Relaxed point defects in TaNb2B4 (Immm)

Each is one defect in a periodic cell, named by the atoms that it adds and removes. Nearby atoms may have rearranged, and its site needn't be the most stable one. Unless it was free, the lattice is the bulk crystal's, which may come from another functional.

One interstitial Cu atom (B40CuNb20Ta10), relaxed in r2SCAN with the lattice free:
71
Lattice="0.0161 0.0006 -14.2204 9.4317 -3.3471 -0.0106 7.8699 -8.3614 -7.1188" pbc="T T T"
B 14.166 -9.992 -19.48
Nb 9.463 -8.363 -18.734
Nb 12.594 -8.361 -18.716
Nb 14.159 -10.023 -16.858
Nb 11.026 -6.687 -16.858
Nb 7.9 -6.665 -16.846
B 9.454 -8.37 -16.112
B 12.582 -8.361 -16.133
B 6.309 -5.014 -16.089
B 9.465 -5.017 -16.082
B 11.026 -8.372 -15.165
B 14.138 -8.353 -15.189
B 7.884 -5.01 -15.152
B 11.015 -5.031 -15.121
Ta 15.751 -10.07 -14.272
Ta 6.298 -3.314 -14.255
Ta 9.447 -6.696 -14.218
Ta 9.443 -3.351 -14.209
Ta 3.153 -3.336 -14.229
B 14.058 -8.365 -13.407
B 7.863 -5.015 -13.359
B 11.039 -8.382 -13.347
B 11.014 -5.025 -13.309
B 4.723 -1.679 -13.308
B 6.128 -4.999 -12.741
B 9.521 -8.471 -12.437
B 12.584 -8.372 -12.372
B 3.159 -1.68 -12.351
B 9.407 -5.025 -12.335
Nb 14.207 -10.016 -11.633
Nb 8.029 -7.075 -11.575
Nb 11.029 -6.708 -11.625
Nb 4.753 -3.357 -11.621
Nb 7.993 -2.988 -11.579
Cu 7.238 -5.049 -11.335
Nb 9.427 -5.026 -9.754
Nb 3.146 -1.673 -9.766
Nb 9.473 -8.39 -9.709
Nb 12.586 -8.363 -9.745
Nb 6.161 -5.003 -9.437
B 14.133 -10.062 -8.978
B 7.872 -6.712 -8.951
B 11.009 -6.693 -8.999
B 4.693 -3.301 -8.95
B 7.867 -3.329 -8.975
B 15.731 -10.073 -8.003
B 9.445 -6.696 -8.036
B 12.57 -6.689 -8.036
B 6.288 -3.293 -7.977
B 0.02 -0.009 -8.044
Ta 11.016 -8.366 -7.117
Ta 14.126 -8.348 -7.078
Ta 11.028 -5.05 -7.149
Ta 7.885 -5 -7.111
Ta 4.707 -1.667 -7.113
B 9.466 -3.42 -6.26
B 9.469 -6.694 -6.226
B 6.307 -6.624 -6.225
B 3.153 -3.337 -6.196
B 6.299 -3.313 -6.19
B 11.032 -6.698 -5.261
B 7.932 -6.608 -5.301
B 7.884 -3.374 -5.27
B 4.726 -3.322 -5.236
Nb 9.475 -5.057 -4.502
Nb 6.302 -4.964 -4.499
Nb 3.175 -1.688 -4.476
Nb 7.871 -3.359 -2.627
Nb 4.714 -3.347 -2.642
B 3.155 -1.689 -1.866
B 4.704 -1.669 -0.911
